Relaxed structures from a DFT study of the aqueous cleavage of the Sc-O bond of Sc(OH)2(H2O)-OSc(OH)2(H2O) (a cluster model of Sc2O3) by OH⁻; 3 further explicit waters, hydrolysis

They can include metastable forms and fragments. Learned potentials proposed many of the starting structures.

The reactants' complex (15 H, 11 O and 2 Sc atoms, charge -1, singlet), relaxed in B3LYP-D4 in a continuum of water:
28
pbc="F F F"
O 3.988 0.442 -0.265
Sc 2.066 -0.027 0.039
O 2.216 -1.909 -0.726
O 1.503 -0.517 1.923
O 0.367 0.299 -1.115
Sc -1.607 0.883 -0.419
O -1.056 -0.022 1.63
O -3.5 0.984 0.307
O -0.8 2.62 0.381
O 1.681 2.112 0.576
O -2.01 -1.296 -0.94
O -2.116 1.585 -2.233
O -0.102 -3.11 -0.518
H 4.312 1.333 -0.073
H 2.982 -2.468 -0.537
H 1.626 -1.433 2.211
H -0.136 -3.814 -1.182
H -1.349 0.523 2.375
H -3.728 0.592 1.161
H -3.028 1.847 -2.418
H -0.944 3.43 -0.128
H 2.028 2.446 1.417
H -2.818 -1.659 -0.549
H -1.296 -1.982 -0.787
H -0.083 -0.231 1.808
H 0.307 -0.322 -1.855
H 0.814 -2.691 -0.614
H 0.682 2.381 0.531

The products' complex (15 H, 11 O and 2 Sc atoms, charge -1, singlet), relaxed in B3LYP-D4 in a continuum of water:
28
pbc="F F F"
O -1.838 -1.6 0.922
Sc -0.062 -1.329 1.864
O 0.735 -2.989 2.615
O -0.775 -0.502 3.54
O 0.973 0.523 1.48
Sc -0.471 1.248 -1.685
O -2.204 -0.097 -1.157
O 0.471 -0.523 -2.132
O 1.312 2.225 -1.92
O 0.921 -1.941 -0.052
O -0.736 1.979 0.213
O -1.52 2.101 -3.142
O 2.966 0.918 -0.311
H -2.632 -1.53 1.47
H 0.602 -3.201 3.549
H -1.407 -0.947 4.12
H 0.745 -1.389 -0.904
H -2.074 -0.7 -0.343
H 1.319 -0.429 -2.59
H -2.473 1.962 -3.231
H 1.339 3.181 -1.772
H 0.815 -2.871 -0.3
H -1.604 1.854 0.624
H 0.296 1.162 1.053
H -2.507 -0.677 -1.872
H 1.766 0.582 0.883
H 2.397 1.465 -0.938
H 3.646 1.525 0.017
